Relaxed crystal structures

LaBeH5 (Imm2), relaxed in r2SCAN:
{"group": "Imm2", "cell": {"a": 4.758, "b": 6.493, "c": 3.909}, "sites": [["La", "2a", 0, 0, 0], ["Be", "2b", 0, 0.5, 0.0507], ["H", "2b", 0, 0.5, 0.4275], ["H", "8e", 0.2343, 0.341, 0.9899]]}

Li2BeH4 (Pnma), relaxed in r2SCAN:
{"group": "Pbnm", "cell": {"a": 4.303, "b": 9.447, "c": 5.686}, "sites": [["Li", "4a", 0, 0, 0], ["Li", "4c", 0.9884, 0.2829, 0.25], ["Be", "4c", 0.4147, 0.0947, 0.25], ["H", "4c", 0.7459, 0.0933, 0.25], ["H", "4c", 0.2254, 0.455, 0.25], ["H", "8d", 0.2759, 0.1623, 0.0477]]}

LiBeH3 (C2/c), relaxed in r2SCAN:
{"group": "C2/c", "cell": {"a": 8.75, "b": 8.057, "c": 4.718, "beta": 109.96}, "sites": [["Li", "4e", 0, 0.9, 0.25], ["Li", "4e", 0, 0.2865, 0.25], ["Be", "8f", 0.2856, 0.0872, 0.2664], ["H", "8f", 0.1143, 0.0948, 0.1613], ["H", "8f", 0.3645, 0.2411, 0.3417], ["H", "8f", 0.3524, 0.0065, 1.052]]}

Li2Be5H12 (P-4), relaxed in r2SCAN:
{"group": "P-4", "cell": {"a": 4.064, "c": 9.72}, "sites": [["Li", "2g", 0, 0.5, 0.481], ["Be", "1a", 0, 0, 0], ["Be", "2g", 0, 0.5, 0.1547], ["Be", "2f", 0.5, 0.5, 0.3072], ["H", "4h", 0.1645, 0.2508, 0.0771], ["H", "4h", 0.2546, 0.675, 0.2297], ["H", "4h", 0.3222, 0.267, 0.3903]]}

Li2Be9H20 (I-4), relaxed in r2SCAN:
{"group": "I-4", "cell": {"a": 4.035, "c": 31.183}, "sites": [["Li", "4e", 0, 0, 0.273], ["Be", "2a", 0, 0, 0], ["Be", "4f", 0, 0.5, 0.0484], ["Be", "4e", 0, 0, 0.5968], ["Be", "4f", 0, 0.5, 0.6454], ["Be", "4e", 0, 0, 0.1933], ["H", "8g", 0.1657, 0.25, 0.0242], ["H", "8g", 0.25, 0.6658, 0.0726], ["H", "8g", 0.3328, 0.2483, 0.1209], ["H", "8g", 0.2462, 0.8204, 0.1686], ["H", "8g", 0.1544, 0.2242, 0.2208]]}

LiBe5H11 (C2221), relaxed in r2SCAN:
{"group": "C222_1", "cell": {"a": 4.098, "b": 34.152, "c": 3.985}, "sites": [["Li", "4b", 0, 0.2713, 0.25], ["Be", "4b", 0, 0.0223, 0.25], ["Be", "4b", 0, 0.5661, 0.25], ["Be", "4b", 0, 0.3893, 0.25], ["Be", "4b", 0, 0.8454, 0.25], ["Be", "4b", 0, 0.1989, 0.25], ["H", "4a", 0.1639, 0, 0], ["H", "8c", 0.25, 0.0442, 0.4161], ["H", "8c", 0.3361, 0.0884, 0], ["H", "8c", 0.2485, 0.1325, 0.5826], ["H", "8c", 0.1753, 0.1762, 0.0025], ["H", "8c", 0.2301, 0.2238, 0.3938]]}

Li2Be11H24 (Cc), relaxed in r2SCAN:
{"group": "Cc", "cell": {"a": 5.705, "b": 5.705, "c": 37.204, "beta": 89.82}, "sites": [["Li", "4a", 0.235, 0.4851, 0.2304], ["Li", "4a", 0.2252, 0.9948, 0.2691], ["Be", "4a", -0.0115, 0.7519, -0.0002], ["Be", "4a", 0.2378, 0.0016, 0.0404], ["Be", "4a", 0.4869, 0.7516, 0.081], ["Be", "4a", 0.2362, 0.5019, 0.1217], ["Be", "4a", -0.0135, 0.7528, 0.1625], ["Be", "4a", 0.2355, 0.001, 0.2028], ["Be", "4a", 0.2395, 0.5025, 0.9591], ["Be", "4a", 0.4898, 0.7534, 0.9185], ["Be", "4a", 0.2406, 0.0041, 0.8778], ["Be", "4a", -0.0085, 0.7541, 0.8371], ["Be", "4a", 0.24, 0.5047, 0.7967], ["H", "4a", 0.1959, 0.7939, 0.0201], ["H", "4a", 0.7805, 0.7094, 0.0201], ["H", "4a", 0.4453, 0.9592, 0.0607], ["H", "4a", 0.5299, 0.5437, 0.0608], ["H", "4a", 0.2785, 0.7093, 0.1013], ["H", "4a", 0.6939, 0.7939, 0.1015], ["H", "4a", 0.0267, 0.5446, 0.142], ["H", "4a", 0.9452, 0.96, 0.1418], ["H", "4a", 0.2016, 0.7904, 0.1818], ["H", "4a", 0.7724, 0.7154, 0.1825], ["H", "4a", 0.4218, 0.9591, 0.226], ["H", "4a", 0.5455, 0.5464, 0.2254], ["H", "4a", 0.0312, 0.5442, 0.9794], ["H", "4a", 0.9466, 0.9597, 0.9794], ["H", "4a", 0.1978, 0.2952, 0.9387], ["H", "4a", 0.7822, 0.2107, 0.9389], ["H", "4a", 0.032, 0.0459, 0.8981], ["H", "4a", 0.9475, 0.4614, 0.8982], ["H", "4a", 0.1993, 0.7957, 0.8574], ["H", "4a", 0.784, 0.7141, 0.8578], ["H", "4a", 0.0287, 0.5386, 0.8177], ["H", "4a", 0.9538, 0.9679, 0.8171], ["H", "4a", 0.1986, 0.3184, 0.7734], ["H", "4a", 0.7858, 0.1946, 0.7742]]}

LiBe5H11 (C2221), relaxed in PBEsol:
{"group": "C222_1", "cell": {"a": 4.037, "b": 33.293, "c": 3.933}, "sites": [["Li", "4b", 0, 0.2725, 0.25], ["Be", "4b", 0, 0.0223, 0.25], ["Be", "4b", 0, 0.5659, 0.25], ["Be", "4b", 0, 0.3895, 0.25], ["Be", "4b", 0, 0.8456, 0.25], ["Be", "4b", 0, 0.1982, 0.25], ["H", "4a", 0.1815, 0, 0], ["H", "8c", 0.25, 0.0441, 0.4343], ["H", "8c", 0.3185, 0.0882, 0.0001], ["H", "8c", 0.2481, 0.1322, 0.565], ["H", "8c", 0.1917, 0.1756, 0.0034], ["H", "8c", 0.2334, 0.2241, 0.3921]]}

LiBe5H11 (P21/c), relaxed in r2SCAN:
{"group": "P2_1/c", "cell": {"a": 16.987, "b": 4.165, "c": 7.745, "beta": 96.53}, "sites": [["Li", "4e", 0.4579, 0.7438, 0.3818], ["Be", "4e", 0.0435, 0.8743, 0.2614], ["Be", "4e", 0.1321, 0.7416, 0.0336], ["Be", "4e", 0.2213, 0.8549, 0.8047], ["Be", "4e", 0.3084, 0.3476, 0.8445], ["Be", "4e", 0.3956, 0.285, 0.1114], ["H", "4e", 0.0316, 0.5336, 0.2616], ["H", "4e", 0.0863, 0.9672, 0.1205], ["H", "4e", 0.0844, 0.9784, 0.4241], ["H", "4e", 0.1786, 0.9561, 0.9435], ["H", "4e", 0.1802, 0.9724, 0.6451], ["H", "4e", 0.2348, 0.5148, 0.793], ["H", "4e", 0.2968, 0.0087, 0.8335], ["H", "4e", 0.3326, 0.4627, 1.0156], ["H", "4e", 0.3668, 0.4399, 0.7341], ["H", "4e", 0.4523, 0.5173, 0.176], ["H", "4e", 0.437, 0.4093, 0.5098]]}

LiBe5H11 (P21/c), relaxed in r2SCAN:
{"group": "P2_1/c", "cell": {"a": 16.733, "b": 4.219, "c": 7.739, "beta": 96.12}, "sites": [["Li", "4e", 0.4559, 0.7009, 0.8757], ["Be", "4e", 0.0429, 0.7337, 0.2839], ["Be", "4e", 0.1332, 0.825, 0.0545], ["Be", "4e", 0.2197, 0.3436, 0.0555], ["Be", "4e", 0.3106, 0.2765, 0.3267], ["Be", "4e", 0.4018, 0.1305, 0.0915], ["H", "4e", 0.0076, 0.4908, 0.1693], ["H", "4e", 0.1113, 0.8772, 0.2229], ["H", "4e", 0.0682, 0.9384, 0.9385], ["H", "4e", 0.144, 0.4959, 0.0236], ["H", "4e", 0.2061, 0.0058, 0.0483], ["H", "4e", 0.2567, 0.4692, 0.217], ["H", "4e", 0.2675, 0.442, 0.9225], ["H", "4e", 0.3541, 0.0557, 0.2319], ["H", "4e", 0.3598, -0.0061, 0.9316], ["H", "4e", 0.4267, 0.4394, 0.0678], ["H", "4e", 0.4701, 0.9427, 0.1373]]}

LiBe6H13 (P21/c), relaxed in r2SCAN:
{"group": "P2_1/c", "cell": {"a": 19.939, "b": 4.266, "c": 7.574, "beta": 95.88}, "sites": [["Li", "4e", 0.4628, 0.7092, 0.6023], ["Be", "4e", 0.0367, 0.8732, 0.7588], ["Be", "4e", 0.113, 0.7427, 0.0297], ["Be", "4e", 0.1894, 0.873, 0.3014], ["Be", "4e", 0.263, 0.3729, 0.317], ["Be", "4e", 0.3393, 0.2773, 0.088], ["Be", "4e", 0.4165, 0.1352, 0.3632], ["H", "4e", 0.0258, 0.5403, 0.7527], ["H", "4e", 0.0747, 0.9642, 0.92], ["H", "4e", 0.0721, 0.9738, 0.6146], ["H", "4e", 0.1515, 0.9619, 0.1399], ["H", "4e", 0.1537, 0.9755, 0.445], ["H", "4e", 0.2007, 0.5408, 0.3137], ["H", "4e", 0.2518, 0.0405, 0.3081], ["H", "4e", 0.2954, 0.4844, 0.1692], ["H", "4e", 0.3037, 0.451, 0.4763], ["H", "4e", 0.3751, 0.0576, 0.2031], ["H", "4e", 0.3814, 0.9993, 0.5052], ["H", "4e", 0.4387, 0.4395, 0.3974], ["H", "4e", 0.473, 0.9442, 0.3488]]}

LiBe6H13 (P21), relaxed in r2SCAN:
{"group": "P2_1", "cell": {"a": 4.019, "b": 4.266, "c": 18.734, "beta": 96.55}, "sites": [["Li", "2a", 0.1069, 0.12, 0.4474], ["Be", "2a", 0.9537, 0.7608, 0.0363], ["Be", "2a", 0.494, 0.6485, 0.1112], ["Be", "2a", 0.6645, 0.1485, 0.1839], ["Be", "2a", 0.2052, 0.2609, 0.2586], ["Be", "2a", 0.106, 0.7572, 0.3306], ["Be", "2a", 0.663, 0.6345, 0.408], ["H", "2a", 0.0038, 0.0913, 0.0275], ["H", "2a", 0.1367, 0.6693, 0.1022], ["H", "2a", 0.606, 0.7395, 0.0451], ["H", "2a", 0.6048, 0.8182, 0.1748], ["H", "2a", 0.5532, 0.3183, 0.1202], ["H", "2a", 0.5524, 0.2372, 0.25], ["H", "2a", 0.0215, 0.1714, 0.1925], ["H", "2a", 0.1535, 0.0901, 0.3218], ["H", "2a", 0.159, 0.5914, 0.2676], ["H", "2a", 0.298, 0.6947, 0.3983], ["H", "2a", 0.762, 0.748, 0.341], ["H", "2a", 0.7799, 0.8185, 0.4679], ["H", "2a", 0.7018, 0.3151, 0.4175]]}

LiBe6H13 (C2/c), relaxed in r2SCAN:
{"group": "C2/c", "cell": {"a": 40.755, "b": 4.255, "c": 7.554, "beta": 96.31}, "sites": [["Li", "8f", 0.4717, -0.0869, 0.5804], ["Be", "8f", 0.268, 0.1229, 0.7602], ["Be", "8f", 0.3054, 0.9986, 0.0328], ["Be", "8f", 0.3428, 0.1214, 0.3051], ["Be", "8f", 0.3788, 0.6205, 0.3268], ["Be", "8f", 0.4166, 0.5088, 0.0982], ["Be", "8f", 0.4545, 0.3883, 0.3725], ["H", "8f", 0.2627, 0.7891, 0.7566], ["H", "8f", 0.2862, 0.2185, 0.9229], ["H", "8f", 0.2858, 0.2208, 0.6178], ["H", "8f", 0.3246, 0.2182, 0.1428], ["H", "8f", 0.3251, 0.2199, 0.4477], ["H", "8f", 0.348, 0.7873, 0.3089], ["H", "8f", 0.3736, 0.2867, 0.3209], ["H", "8f", 0.397, 0.7223, 0.1868], ["H", "8f", 0.3965, 0.7106, 0.4917], ["H", "8f", 0.4362, 0.2811, 0.2062], ["H", "8f", 0.4352, 0.2631, 0.5076], ["H", "8f", 0.4592, 0.7068, 0.3742], ["H", "8f", 0.4831, 0.1998, 0.3903]]}
